VTl2P3 (P-6m2)

VTl2P3 was modelled from VAl2P3 (P-6m2; itself a randomly generated crystal) by replacing Al by Tl.

Structure relaxed by PBE+D3(BJ) in the program VASP. Also run on that structure: r2SCAN+rVV10 (VASP).

Computing times, on virtual CPUs of a shared server
Method | k-points | One run
PBE+D3(BJ) (VASP) | 10×10×4 | 4.1 min on 1 CPU
r2SCAN+rVV10 (VASP) | 10×10×4 | 10 min on 4 CPUs
One run is the wall time to compute the 6-atom cell from scratch, at fixed geometry with those k-points, plus any analysis of its bands, orbitals and charges, which differs between methods.

An atom moved by 1.0 Å as the cell relaxed, so its bonds may not be those that it was built with. The density of states is a broadened average over interpolated bands, and can be 20% or more from the value at the Fermi level itself. The formation energy's elemental references include orthorhombic P. The spins were started parallel, and another order may lie lower.

The crystal is hexagonal (P-6m2). Its primitive cell in POSCAR format:
VTl2P3
1.0
3.9634 0 0
-1.9817 3.4324 0
0 0 10.2602
Tl P V
2 3 1
Direct
0.3333 0.6667 0.1402
0.3333 0.6667 0.8598
0.6667 0.3333 0.2738
0.3333 0.6667 0.5
0.6667 0.3333 0.7262
0.6667 0.3333 0.5

Property | PBE+D3(BJ) | r2SCAN+rVV10
Formation energy (eV/atom) | 0.178 | n/a
Spin moment per atom (μB) | 0.02 | 0.09
Volume per atom (Å³) | 23.26 | n/a
Density of states at E_F (states/eV per atom) | 0.54 | 0.46

It has no band gap in PBE+D3(BJ), and the states at the Fermi level are mainly V d.

In PBE+D3(BJ) it is unstable against its elements.